Relaxed structures from a DFT study of interstitial H in amorphous Ga-Zn oxide (Ga:Zn = 1:5)

They can include metastable forms and reference structures, such as a clean host or a free molecule. Learned potentials proposed many of the starting structures, and made any amorphous part.

A periodic cell (Ga12HO78Zn60, charge +1), relaxed in r2SCAN:
151
Lattice="12.4633 0 0 0 12.4633 0 0 0 12.4633" pbc="T T T"
O 7.259 3.245 0.065
O 2.142 4.358 0.123
O 7.271 6.945 0.491
O 6.427 0.007 0.633
O 2.999 11.819 0.765
O 0.204 9.181 0.934
O 5.172 9.584 0.879
Zn 0.458 4.939 1
O 3.319 6.855 1.004
Zn 11.953 7.341 1.053
Zn 7.21 8.964 1.147
O 4.624 2.596 1.183
Zn 2.728 2.775 1.16
O 11.865 3.376 1.18
O 10.059 7.897 1.236
Zn 10.718 9.819 1.205
Zn 7.405 1.585 1.28
Zn 9.937 3.783 1.408
Zn 4.875 11.542 1.414
Zn 10.275 0.431 1.588
Ga 4.283 8.246 1.766
O 12.222 0.603 1.89
Zn 1.725 0.198 1.978
O 9.24 2.002 2.02
Zn 6.636 6.037 2.053
Zn 1.484 9.522 2.235
O 0.49 6.338 2.429
O 10.422 11.125 2.598
Zn 2.427 6.325 2.736
O 1.953 2.012 2.76
Zn 0.009 2.393 2.771
O 10.061 5.123 2.817
O 5.644 7.621 2.813
Zn 5.379 3.081 2.926
O 7.899 9.348 2.906
Zn 9.613 7.001 3.004
O 2.896 8.516 2.962
O 6.883 1.738 3.162
O 1.344 11.122 3.242
O 6.09 4.796 3.326
O 4.722 11.477 3.367
Zn 12.036 11.895 3.515
Zn 9.546 9.818 3.784
Zn 5.592 0.646 4.012
Zn 8.662 2.049 3.959
O 3.026 4.991 3.969
Ga 6.951 8.188 3.987
O 7.988 6.698 4.068
O 11.246 2.713 4.166
Zn 12.275 6.897 4.249
O 10.758 8.141 4.193
Zn 2.951 11.28 4.279
Ga 10.51 4.377 4.439
Zn 2.713 2.168 4.548
O 4.634 2.324 4.628
Zn 4.73 5.352 4.79
Zn 7.431 5.001 4.856
Zn 3.169 8.134 4.897
Zn 5.453 10.52 5.039
O 8.872 3.746 5.142
O 1.539 7.078 5.14
O 11.945 0.166 5.33
Zn 1.683 4.986 5.399
O 2.592 0.322 5.474
O 11.651 5.392 5.486
O 3.623 9.926 5.545
O 4.689 7.147 5.556
O 6.718 9.112 5.601
O 8.896 0.964 5.669
O 1.416 3.056 5.738
O 9.68 10.264 5.683
Zn 10.183 12.072 5.746
Zn 12.066 2.217 5.845
O 5.81 12.28 5.79
Zn 10.635 8.462 6.133
O 6.019 4.581 6.187
Zn 5.543 2.749 6.392
Zn 0.997 12.26 6.444
Zn 4.136 0.375 6.629
Zn 7.412 0.255 6.779
Zn 9.047 2.671 6.84
Ga 5.777 7.896 6.781
Zn 8.307 9.663 6.973
Zn 1.303 7.234 7.05
O 10.953 3.067 7.31
O 12.087 8.171 7.334
Zn 3.194 9.935 7.428
O 4.065 2.095 7.532
O 7.204 2.11 7.513
Zn 2.129 2.575 7.477
Zn 11.798 4.94 7.452
O 1.436 5.298 7.484
O 6.984 6.852 7.622
O 9.383 8.258 7.737
O 1.421 10.925 7.776
O 0.773 1.237 7.943
O 7.405 11.085 7.878
Zn 6.09 5.208 8.071
O 5.134 9.022 8.115
O 2.436 8.315 8.236
O 4.259 11.572 8.171
O 4.331 5.803 8.474
Zn 0.677 9.351 8.506
Ga 5.839 10.655 8.669
Ga 2.711 5.125 8.832
Zn 11.694 2.107 8.874
Zn 10.858 7.689 8.945
Zn 8.213 7.092 8.996
H 3.849 11.971 9.014
Zn 1.373 12.3 9.149
O 11.505 5.803 9.191
Zn 3.964 7.615 9.219
O 10.71 0.493 9.414
Zn 7.014 1.934 9.425
O 2.483 3.37 9.353
Zn 3.955 2.016 9.489
O 3.068 0.349 10.034
O 8.814 2.827 9.962
O 7.312 5.341 10.006
O 12.404 8.544 10.081
O 7.831 0.338 10.431
O 2.354 6.13 10.403
Zn 0.525 6.723 10.405
Ga 9.439 1.2 10.55
O 5.49 2.377 10.491
O 9.306 7.598 10.496
O 5.616 10.928 10.469
O 12.05 3.061 10.59
Zn 11.133 4.777 10.85
O 4.848 7.629 10.912
Zn 11.382 11.962 10.927
Zn 1.488 3.308 10.993
O 0.85 11.516 10.964
Ga 8.157 4.091 11.12
Zn 9.241 9.361 11.14
Zn 6.203 6.327 11.31
Zn 5.405 9.303 11.43
Zn 0.191 9.703 11.548
Ga 6.958 11.677 11.554
Ga 2.338 0.044 11.686
O 10.704 10.361 11.768
O 4.917 4.953 11.864
Ga 3.288 5.763 12.001
O 12.155 6.089 12.04
O 7.634 9.955 11.962
O 10.433 0.866 12.104
Ga 5.448 3.212 12.13
O 9.569 4.818 12.092
O 1.614 1.681 12.207
Zn 9.179 6.754 12.324
Zn 12.071 1.944 12.354

A periodic cell (Ga12HO78Zn60, charge +1), relaxed in HSE06:
151
Lattice="12.4633 0 0 0 12.4633 0 0 0 12.4633" pbc="T T T"
O 7.253 3.253 0.066
O 2.137 4.351 0.124
O 7.275 6.955 0.498
O 6.42 0.008 0.63
O 2.991 11.824 0.755
O 0.218 9.176 0.927
O 5.158 9.579 0.879
Zn 0.451 4.936 0.992
O 3.326 6.848 0.998
Zn 11.961 7.342 1.047
Zn 7.208 8.969 1.15
O 4.627 2.612 1.172
Zn 2.732 2.767 1.155
O 11.863 3.373 1.183
O 10.069 7.893 1.235
Zn 10.732 9.811 1.2
Zn 7.395 1.589 1.283
Zn 9.938 3.778 1.42
Zn 4.867 11.541 1.412
Zn 10.286 0.426 1.586
Ga 4.282 8.235 1.762
O 12.221 0.599 1.906
Zn 1.718 0.199 1.973
O 9.238 1.986 2.022
Zn 6.654 6.058 2.077
Zn 1.493 9.528 2.23
O 0.484 6.331 2.426
O 10.435 11.111 2.6
Zn 2.416 6.33 2.732
O 1.958 2.009 2.756
Zn 0.011 2.388 2.765
O 10.055 5.116 2.829
O 5.645 7.639 2.813
Zn 5.379 3.079 2.925
O 7.907 9.352 2.909
Zn 9.623 6.998 3.003
O 2.894 8.5 2.951
O 6.877 1.736 3.162
O 1.355 11.12 3.239
O 6.086 4.794 3.32
O 4.724 11.481 3.365
Zn 12.046 11.883 3.519
Zn 9.555 9.82 3.792
Zn 5.59 0.646 4.02
Zn 8.655 2.035 3.959
O 3.023 5.007 3.973
O 7.97 6.692 4.028
Ga 6.959 8.196 3.979
O 11.263 2.72 4.171
O 10.755 8.133 4.201
Zn 12.275 6.886 4.252
Zn 2.956 11.281 4.282
Ga 10.512 4.37 4.442
Zn 2.71 2.157 4.548
O 4.631 2.317 4.625
Zn 7.434 4.988 4.835
Zn 4.736 5.366 4.771
Zn 3.172 8.131 4.892
Zn 5.45 10.525 5.04
O 8.874 3.739 5.135
O 1.537 7.082 5.143
O 11.945 0.158 5.335
Zn 1.692 4.986 5.407
O 2.593 0.315 5.48
O 11.637 5.392 5.49
O 3.624 9.923 5.542
O 4.695 7.152 5.556
O 6.719 9.113 5.588
O 8.896 0.951 5.673
O 1.427 3.054 5.745
O 9.683 10.264 5.693
Zn 12.074 2.225 5.846
Zn 10.191 12.07 5.768
O 5.808 12.28 5.795
Zn 10.63 8.459 6.141
O 6.017 4.574 6.168
Zn 5.541 2.745 6.388
Zn 0.996 12.264 6.451
Zn 4.134 0.371 6.635
Zn 7.409 0.255 6.786
Zn 9.044 2.664 6.828
Ga 5.781 7.912 6.769
Zn 1.296 7.23 7.05
Zn 8.318 9.663 6.987
O 10.951 3.063 7.313
O 12.084 8.173 7.335
Zn 3.192 9.935 7.425
O 4.067 2.091 7.531
O 7.205 2.105 7.519
Zn 2.132 2.568 7.484
Zn 11.789 4.94 7.455
O 1.43 5.298 7.491
O 6.971 6.869 7.628
O 9.377 8.243 7.74
O 1.422 10.923 7.776
O 7.402 11.079 7.883
O 0.776 1.233 7.951
Zn 6.053 5.237 8.018
O 5.131 9.032 8.098
O 2.436 8.313 8.229
O 4.26 11.571 8.181
O 4.309 5.802 8.472
Zn 0.683 9.342 8.497
Ga 5.836 10.653 8.667
Ga 2.697 5.127 8.841
Zn 11.688 2.094 8.872
Zn 8.217 7.059 9.005
Zn 10.859 7.696 8.953
H 3.855 11.971 9.019
Zn 1.392 12.292 9.145
O 11.498 5.807 9.193
Zn 3.969 7.616 9.208
O 10.696 0.49 9.416
Zn 7.025 1.938 9.436
O 2.488 3.372 9.354
Zn 3.959 2.015 9.489
O 3.077 0.345 10.039
O 8.813 2.827 9.988
O 7.334 5.364 10.037
O 12.412 8.551 10.08
O 7.836 0.339 10.445
O 2.344 6.12 10.411
Zn 0.518 6.729 10.406
O 5.492 2.392 10.485
O 9.308 7.617 10.499
O 5.628 10.927 10.463
Ga 9.439 1.2 10.559
O 12.051 3.062 10.586
Zn 11.132 4.779 10.85
O 4.86 7.648 10.891
Zn 11.376 11.957 10.922
Zn 1.488 3.3 10.989
O 0.847 11.523 10.957
Ga 8.161 4.101 11.134
Zn 9.232 9.379 11.137
Zn 6.192 6.335 11.324
Zn 5.389 9.318 11.437
Zn 0.194 9.711 11.546
Ga 6.954 11.68 11.557
Ga 2.332 0.045 11.68
O 4.905 4.955 11.85
O 10.708 10.359 11.767
Ga 3.277 5.75 12.004
O 12.158 6.087 12.038
O 7.637 9.971 11.973
O 10.443 0.862 12.1
Ga 5.45 3.223 12.122
O 9.573 4.819 12.1
O 1.611 1.675 12.203
Zn 12.067 1.958 12.346
Zn 9.178 6.76 12.316

A periodic cell (Ga12O78Zn60), relaxed in r2SCAN:
150
Lattice="12.4633 0 0 0 12.4633 0 0 0 12.4633" pbc="T T T"
O 7.266 3.262 0.09
O 2.149 4.353 0.109
O 7.27 6.959 0.487
O 6.409 0.006 0.615
O 2.951 11.81 0.841
O 0.196 9.161 0.948
O 5.156 9.586 0.86
Zn 0.467 4.931 0.978
O 3.286 6.865 0.993
Zn 11.938 7.328 1.061
Zn 7.196 8.981 1.133
O 4.619 2.59 1.161
Zn 2.721 2.779 1.174
O 11.835 3.394 1.18
O 10.05 7.903 1.238
Zn 10.721 9.832 1.181
Zn 7.401 1.57 1.266
Zn 9.91 3.793 1.41
Zn 4.849 11.551 1.403
Zn 10.286 0.42 1.565
Ga 4.262 8.251 1.75
Zn 1.698 0.21 2.045
O 12.201 0.603 1.963
O 9.239 1.99 2.002
Zn 6.62 6.044 2.034
Zn 1.472 9.545 2.242
O 0.463 6.316 2.439
O 10.404 11.11 2.598
Zn 2.402 6.335 2.724
O 1.942 2.04 2.783
Zn 12.461 2.412 2.759
O 10.019 5.135 2.821
O 5.62 7.62 2.8
Zn 5.382 3.087 2.898
O 2.873 8.503 2.948
O 7.873 9.339 2.906
Zn 9.583 7.021 3.007
O 6.88 1.742 3.145
O 6.095 4.798 3.309
O 1.305 11.109 3.289
O 4.705 11.484 3.358
Zn 12.001 11.887 3.555
Zn 9.515 9.821 3.791
Zn 8.658 2.044 3.95
Zn 5.567 0.659 3.983
O 3.016 5.015 3.965
Ga 6.912 8.191 3.992
O 7.967 6.712 4.084
O 11.232 2.733 4.154
O 10.731 8.143 4.217
Zn 12.252 6.902 4.263
Zn 2.938 11.28 4.287
Ga 10.493 4.392 4.436
Zn 2.713 2.157 4.569
O 4.629 2.349 4.598
Zn 4.73 5.335 4.779
Zn 7.429 5.005 4.855
Zn 3.176 8.091 4.876
O 1.521 7.076 5.148
Zn 5.438 10.544 5.059
O 8.868 3.745 5.15
O 11.923 0.19 5.363
Zn 1.682 4.991 5.406
O 2.571 0.325 5.469
O 11.635 5.388 5.498
O 4.715 7.134 5.543
O 3.619 9.882 5.485
O 6.7 9.122 5.606
O 8.888 0.963 5.658
O 9.629 10.274 5.697
Zn 12.076 2.234 5.813
O 1.424 3.062 5.76
Zn 10.169 12.069 5.768
O 5.807 12.32 5.753
O 6.01 4.56 6.168
Zn 10.584 8.483 6.16
Zn 5.558 2.72 6.367
Zn 0.973 12.296 6.493
Zn 4.115 0.326 6.66
Zn 7.393 0.264 6.778
Zn 9.088 2.652 6.839
Ga 5.785 7.89 6.791
Zn 8.247 9.719 7.026
Zn 1.262 7.238 7.057
O 11.005 3.014 7.326
O 12.043 8.161 7.348
Zn 3.154 9.891 7.363
O 4.104 2.087 7.521
O 7.239 2.125 7.507
Zn 2.168 2.57 7.493
Zn 11.805 4.904 7.468
O 1.426 5.301 7.491
O 7.007 6.813 7.588
O 1.356 10.875 7.733
O 9.345 8.318 7.771
O 7.282 11.119 7.888
O 0.95 1.158 8.035
Zn 6.075 5.195 8.046
O 4.071 11.491 8.07
O 2.411 8.299 8.233
O 5.163 8.97 8.156
O 4.332 5.812 8.47
Zn 0.644 9.346 8.536
Ga 5.645 10.737 8.631
Ga 2.711 5.134 8.834
Zn 11.827 1.997 8.86
Zn 8.187 7.106 9
Zn 10.83 7.684 8.961
Zn 2.03 12.146 9.007
O 11.482 5.793 9.19
Zn 3.965 7.631 9.207
O 10.712 0.471 9.383
Zn 7.065 1.94 9.415
O 2.535 3.382 9.357
Zn 4.035 1.997 9.478
O 8.854 2.826 9.989
O 7.319 5.353 10.02
O 12.383 8.524 10.101
O 3.158 0.502 10.266
O 7.841 0.355 10.447
O 5.562 2.513 10.439
O 2.346 6.136 10.4
Zn 0.511 6.706 10.402
Ga 9.472 1.178 10.544
O 9.289 7.617 10.499
O 5.601 10.927 10.465
O 12.084 3.05 10.561
Zn 11.135 4.745 10.839
Zn 11.51 11.961 10.84
O 4.808 7.616 10.934
Zn 1.537 3.231 10.982
O 0.928 11.445 10.968
Ga 8.156 4.089 11.125
Zn 9.264 9.393 11.133
Zn 6.201 6.342 11.307
Zn 5.356 9.311 11.398
Ga 6.943 11.67 11.531
Zn 0.223 9.696 11.562
O 10.734 10.389 11.746
Ga 2.275 0.054 11.763
O 4.929 4.981 11.918
Ga 3.287 5.774 11.991
O 12.141 6.08 12.039
O 7.654 9.973 11.966
O 10.481 0.829 12.08
Ga 5.459 3.231 12.125
O 9.571 4.824 12.09
O 1.544 1.688 12.3
Zn 12.035 1.985 12.333
Zn 9.177 6.763 12.315

A periodic cell (Ga12O78Zn60), relaxed in HSE06:
150
Lattice="12.4633 0 0 0 12.4633 0 0 0 12.4633" pbc="T T T"
O 7.261 3.265 0.114
O 2.157 4.364 0.121
O 7.276 7.039 0.5
O 6.399 0.015 0.613
O 2.957 11.809 0.819
O 0.219 9.166 0.935
O 5.162 9.575 0.883
Zn 0.464 4.937 0.975
O 3.273 6.9 0.985
Zn 11.942 7.342 1.042
O 4.619 2.589 1.137
Zn 7.235 9.034 1.113
Zn 2.728 2.787 1.179
O 11.858 3.389 1.198
O 10.058 7.909 1.225
Zn 10.738 9.83 1.175
Zn 7.4 1.575 1.273
Zn 9.937 3.782 1.447
Zn 4.851 11.556 1.407
Zn 10.297 0.409 1.564
Ga 4.266 8.249 1.777
Zn 1.7 0.203 2.027
O 12.205 0.592 1.966
O 9.249 1.969 2.019
Zn 6.631 6.091 2.014
Zn 1.477 9.543 2.245
O 0.44 6.327 2.434
O 10.421 11.096 2.607
Zn 2.371 6.366 2.704
O 1.952 2.021 2.777
Zn 0.01 2.396 2.765
Zn 5.383 3.057 2.881
O 10.027 5.121 2.852
O 5.575 7.601 2.867
O 7.872 9.369 2.908
Zn 9.608 7.011 2.982
O 2.87 8.499 2.965
O 6.886 1.724 3.153
O 6.098 4.784 3.216
O 1.326 11.11 3.283
O 4.71 11.465 3.361
Zn 12.018 11.876 3.555
Zn 9.527 9.819 3.803
O 2.999 5.038 3.925
Zn 5.574 0.632 3.983
Zn 8.662 2.005 3.956
O 7.953 6.702 4.002
Ga 6.933 8.2 3.962
O 11.271 2.738 4.174
O 10.723 8.13 4.218
Zn 12.248 6.884 4.268
Zn 2.948 11.257 4.3
Ga 10.504 4.376 4.455
Zn 2.705 2.116 4.568
O 4.616 2.302 4.557
Zn 4.742 5.384 4.63
Zn 7.452 4.96 4.728
Zn 3.184 8.073 4.898
O 8.872 3.721 5.131
Zn 5.442 10.546 5.069
O 1.516 7.066 5.155
O 11.927 0.174 5.365
Zn 1.713 4.987 5.404
O 2.582 0.298 5.488
O 11.603 5.401 5.516
O 3.634 9.865 5.501
O 4.683 7.084 5.627
O 6.703 9.108 5.579
O 8.897 0.939 5.673
O 9.64 10.26 5.717
Zn 12.093 2.234 5.835
O 1.447 3.06 5.762
Zn 10.185 12.053 5.798
O 5.816 12.321 5.764
O 5.983 4.485 5.974
Zn 10.567 8.437 6.161
Zn 5.558 2.654 6.315
Zn 0.975 12.282 6.493
Zn 4.119 0.302 6.689
Zn 7.399 0.252 6.801
Zn 9.077 2.645 6.825
Ga 5.811 7.92 6.775
Zn 1.248 7.229 7.057
Zn 8.282 9.7 7.059
O 10.993 3.018 7.328
O 12.031 8.158 7.355
Zn 3.156 9.91 7.381
O 4.111 2.084 7.514
O 7.235 2.119 7.506
Zn 2.174 2.549 7.495
Zn 11.784 4.913 7.476
O 1.409 5.296 7.494
O 6.97 6.768 7.575
Zn 5.828 5.259 7.681
O 9.313 8.233 7.746
O 1.36 10.881 7.748
O 7.303 11.095 7.898
O 0.915 1.167 8.021
O 4.115 11.466 8.082
O 2.415 8.298 8.214
O 5.199 8.95 8.171
O 4.283 5.778 8.537
Zn 0.647 9.333 8.517
Ga 5.672 10.711 8.647
Zn 11.801 2.011 8.868
Ga 2.652 5.121 8.86
Zn 8.177 6.987 9.014
Zn 10.814 7.689 8.972
Zn 1.933 12.171 9.047
O 11.471 5.796 9.202
Zn 3.966 7.625 9.188
O 10.689 0.486 9.392
Zn 7.069 2.003 9.427
O 2.514 3.366 9.357
Zn 4.04 2.005 9.478
O 8.849 2.853 10.037
O 12.396 8.546 10.1
O 3.155 0.501 10.244
O 7.452 5.47 10.212
O 5.553 2.555 10.439
O 2.314 6.117 10.416
Zn 0.494 6.729 10.408
O 7.825 0.384 10.451
O 9.318 7.668 10.481
O 5.633 10.894 10.48
Ga 9.457 1.193 10.556
O 12.086 3.055 10.572
Zn 11.494 11.979 10.847
Zn 11.14 4.753 10.856
O 4.748 7.625 10.944
O 0.93 11.485 10.949
Zn 1.537 3.242 10.998
Zn 9.285 9.43 11.117
Ga 8.194 4.112 11.203
Zn 6.177 6.385 11.335
Zn 5.234 9.33 11.426
Ga 6.953 11.684 11.538
Zn 0.24 9.725 11.554
O 10.767 10.405 11.75
Ga 2.293 0.073 11.753
O 4.929 5.011 11.958
Ga 3.284 5.794 11.995
O 12.154 6.084 12.041
O 7.746 10.062 12.012
O 10.478 0.843 12.081
Ga 5.463 3.262 12.124
O 9.614 4.83 12.157
O 1.552 1.69 12.301
Zn 12.038 1.995 12.338
Zn 9.164 6.784 12.274

A periodic cell (Ga12HO78Zn60, charge +1), relaxed in r2SCAN:
151
Lattice="12.4633 0 0 0 12.4633 0 0 0 12.4633" pbc="T T T"
O 7.225 3.213 0.08
O 2.148 4.415 0.09
O 6.364 0.021 0.577
O 7.34 7.118 0.561
O 2.98 11.811 0.808
O 0.241 9.214 0.901
O 5.189 9.573 0.903
O 4.602 2.615 1.042
Zn 0.445 4.965 0.952
O 3.281 6.921 0.996
Zn 11.971 7.395 1.019
Zn 7.264 9.147 1.146
Zn 10.757 9.893 1.134
Zn 7.393 1.538 1.249
Zn 2.708 2.839 1.159
O 11.871 3.393 1.171
O 10.076 7.961 1.194
Zn 9.954 3.764 1.44
Zn 4.86 11.566 1.435
Zn 10.31 0.419 1.541
Ga 4.263 8.27 1.822
O 12.23 0.607 1.932
Zn 1.732 0.203 2.025
O 9.238 1.968 1.989
Zn 6.7 6.152 2.075
Zn 1.475 9.575 2.241
O 0.425 6.348 2.412
O 10.425 11.119 2.593
Zn 0.067 2.412 2.738
Zn 2.357 6.369 2.689
O 2.005 2.025 2.767
Zn 5.367 3.009 2.823
O 10.009 5.116 2.824
Zn 9.638 7.019 2.924
O 5.529 7.573 2.94
O 2.844 8.514 2.982
O 7.814 9.415 2.974
O 6.871 1.69 3.126
O 6.081 4.75 3.14
O 1.332 11.138 3.293
O 4.724 11.442 3.381
Zn 12.022 11.915 3.547
Zn 9.525 9.833 3.775
Zn 8.66 1.946 3.926
O 2.992 5.014 3.876
O 7.938 6.676 3.872
Zn 5.585 0.613 4.024
Ga 6.914 8.19 4.009
O 11.32 2.741 4.138
Zn 12.233 6.884 4.248
O 10.708 8.136 4.176
Zn 2.962 11.27 4.306
Ga 10.522 4.364 4.422
Zn 7.525 4.871 4.52
Zn 4.745 5.425 4.534
Zn 2.753 2.133 4.571
O 4.673 2.351 4.585
Zn 3.159 8.063 4.906
O 8.89 3.664 5.072
O 1.492 7.046 5.146
Zn 5.446 10.454 5.136
O 11.937 0.182 5.37
Zn 1.744 4.994 5.392
O 2.621 0.318 5.504
O 11.554 5.428 5.508
O 3.615 9.851 5.499
O 8.903 0.904 5.645
O 4.597 7.012 5.647
O 6.66 8.932 5.699
O 9.609 10.231 5.705
Zn 12.117 2.231 5.809
O 1.473 3.068 5.752
Zn 10.199 12.012 5.784
O 5.83 12.245 5.772
O 6.09 4.575 5.902
Zn 10.527 8.408 6.113
Zn 5.578 2.755 6.356
Zn 0.996 12.305 6.495
Zn 4.162 0.285 6.715
H 6.338 5.168 6.659
Zn 7.414 0.218 6.789
Zn 9.107 2.613 6.784
Ga 5.75 7.623 6.901
Zn 1.184 7.248 7.04
Zn 8.199 9.641 6.987
O 11.004 3.005 7.295
O 11.971 8.192 7.346
O 7.245 2.122 7.446
Zn 11.754 4.911 7.45
Zn 3.118 9.89 7.36
O 4.149 2.084 7.511
Zn 2.2 2.552 7.48
O 1.359 5.314 7.469
O 6.789 6.35 7.745
O 9.211 8.125 7.656
O 1.369 10.898 7.752
O 7.317 11.064 7.901
O 0.963 1.169 8.046
O 4.128 11.398 8.084
O 2.375 8.296 8.201
O 5.268 8.817 8.239
O 4.256 5.764 8.483
Zn 0.598 9.375 8.506
Ga 5.691 10.618 8.632
Zn 11.828 2.017 8.845
Ga 2.597 5.148 8.827
Zn 8.138 6.984 8.925
Zn 10.758 7.68 8.924
Zn 2.027 12.178 9.043
Zn 5.818 5.037 9.196
O 11.431 5.799 9.177
Zn 3.889 7.623 9.212
O 2.521 3.388 9.346
O 10.68 0.505 9.359
Zn 7.094 2.012 9.358
Zn 4.067 2.062 9.471
O 8.857 2.891 10.005
O 12.341 8.57 10.075
O 5.605 3.006 10.173
O 3.265 0.538 10.252
O 7.34 5.465 10.326
O 7.769 0.465 10.449
O 2.275 6.176 10.381
Zn 0.443 6.755 10.377
O 9.25 7.657 10.429
Ga 9.454 1.211 10.532
O 5.668 10.844 10.472
O 12.081 3.064 10.551
Zn 11.131 4.75 10.833
Zn 11.531 12.011 10.798
O 0.981 11.523 10.908
Zn 1.528 3.278 10.98
O 4.673 7.626 10.985
Zn 9.326 9.418 11.098
Ga 8.206 4.082 11.237
Zn 5.119 9.358 11.445
Zn 0.272 9.758 11.513
Ga 6.97 11.675 11.521
Zn 6.187 6.559 11.568
Ga 2.337 0.112 11.745
O 10.8 10.432 11.701
O 4.907 5.083 11.839
Ga 3.252 5.874 11.966
O 12.111 6.114 12.02
O 10.476 0.855 12.057
Ga 5.449 3.347 12.064
O 7.859 10.135 12.064
O 9.603 4.851 12.156
O 1.57 1.724 12.274
Zn 12.052 1.983 12.32
Zn 9.225 6.817 12.263

A periodic cell (Ga12HO78Zn60, charge +1), relaxed in HSE06:
151
Lattice="12.4633 0 0 0 12.4633 0 0 0 12.4633" pbc="T T T"
O 7.218 3.22 0.077
O 2.144 4.41 0.091
O 6.357 0.02 0.575
O 7.331 7.116 0.561
O 2.973 11.82 0.796
Zn 0.438 4.962 0.943
O 0.251 9.206 0.896
O 5.173 9.571 0.902
O 4.606 2.636 1.041
O 3.3 6.905 0.994
Zn 11.974 7.391 1.015
Zn 10.765 9.876 1.132
Zn 2.712 2.83 1.151
O 11.866 3.393 1.173
O 10.081 7.949 1.193
Zn 7.253 9.145 1.151
Zn 7.382 1.542 1.251
Zn 9.952 3.764 1.447
Zn 4.851 11.565 1.435
Zn 10.316 0.42 1.544
Ga 4.266 8.259 1.816
O 12.228 0.607 1.941
Zn 1.726 0.208 2.019
O 9.233 1.959 1.991
Zn 6.706 6.164 2.095
Zn 1.483 9.574 2.237
O 0.428 6.342 2.406
O 10.438 11.109 2.588
Zn 0.065 2.409 2.734
Zn 2.357 6.367 2.688
O 2.006 2.026 2.763
Zn 5.373 3.018 2.83
O 10.002 5.113 2.833
Zn 9.643 7.018 2.932
O 5.545 7.597 2.932
O 2.847 8.499 2.969
O 7.826 9.413 2.975
O 6.865 1.691 3.125
O 6.087 4.755 3.153
O 1.345 11.137 3.283
O 4.725 11.452 3.38
Zn 12.034 11.903 3.545
Zn 9.535 9.838 3.777
Zn 8.649 1.943 3.926
O 2.998 5.023 3.885
O 7.937 6.682 3.875
Zn 5.583 0.616 4.033
Ga 6.924 8.198 4.009
O 11.334 2.752 4.143
Zn 12.24 6.878 4.247
O 10.716 8.134 4.177
Zn 2.968 11.269 4.307
Ga 10.523 4.361 4.423
Zn 7.525 4.881 4.534
Zn 4.75 5.42 4.544
Zn 2.753 2.126 4.569
O 4.672 2.35 4.588
Zn 3.169 8.062 4.901
O 8.891 3.664 5.065
O 1.499 7.049 5.143
Zn 5.441 10.461 5.146
O 11.94 0.174 5.367
Zn 1.751 4.993 5.396
O 2.627 0.312 5.508
O 11.548 5.428 5.504
O 3.613 9.849 5.499
O 8.904 0.901 5.65
O 4.619 7.021 5.637
O 6.666 8.936 5.692
O 9.624 10.238 5.705
Zn 12.121 2.237 5.812
O 1.48 3.067 5.755
Zn 10.206 12.021 5.802
O 5.836 12.248 5.774
O 6.096 4.574 5.917
Zn 10.537 8.417 6.114
Zn 5.573 2.756 6.362
Zn 1.001 12.303 6.489
Zn 4.165 0.279 6.725
H 6.343 5.172 6.666
Zn 7.413 0.219 6.795
Zn 9.097 2.616 6.774
Ga 5.766 7.622 6.892
Zn 1.196 7.246 7.035
Zn 8.213 9.644 6.979
O 10.997 3.011 7.294
O 11.982 8.189 7.339
Zn 11.751 4.917 7.446
Zn 3.116 9.911 7.363
O 4.144 2.078 7.511
O 7.243 2.118 7.457
Zn 2.198 2.547 7.483
O 1.364 5.316 7.474
O 6.793 6.342 7.734
O 9.219 8.125 7.656
O 1.367 10.905 7.756
O 7.334 11.06 7.904
O 0.938 1.178 8.034
O 4.164 11.381 8.074
O 2.389 8.302 8.19
O 5.305 8.803 8.24
O 4.252 5.761 8.488
Zn 0.612 9.362 8.491
Ga 5.713 10.604 8.63
Zn 11.802 2.019 8.844
Ga 2.597 5.149 8.833
Zn 8.143 6.981 8.913
Zn 10.766 7.685 8.922
Zn 1.948 12.198 9.064
Zn 5.815 5.035 9.197
O 11.426 5.803 9.175
Zn 3.908 7.624 9.198
O 2.517 3.391 9.343
O 10.666 0.504 9.366
Zn 7.098 2.009 9.371
Zn 4.057 2.055 9.469
O 8.852 2.887 10.024
O 12.353 8.573 10.068
O 3.238 0.531 10.237
O 5.597 2.988 10.181
O 7.332 5.464 10.33
O 2.267 6.164 10.385
Zn 0.439 6.756 10.377
O 9.242 7.665 10.426
O 7.773 0.462 10.462
Ga 9.45 1.211 10.543
O 5.681 10.839 10.467
O 12.077 3.067 10.551
Zn 11.125 4.754 10.83
Zn 11.503 11.998 10.806
O 0.962 11.533 10.909
Zn 1.523 3.279 10.976
O 4.673 7.639 10.978
Zn 9.302 9.426 11.093
Ga 8.198 4.088 11.241
Zn 5.101 9.371 11.448
Zn 0.265 9.758 11.51
Ga 6.964 11.676 11.525
Zn 6.173 6.561 11.572
Ga 2.329 0.112 11.737
O 10.793 10.416 11.7
O 4.896 5.079 11.813
Ga 3.245 5.863 11.964
O 12.109 6.111 12.017
O 10.48 0.854 12.056
Ga 5.448 3.354 12.06
O 7.852 10.143 12.074
O 9.595 4.852 12.152
O 1.568 1.721 12.267
Zn 12.049 1.995 12.316
Zn 9.214 6.819 12.258
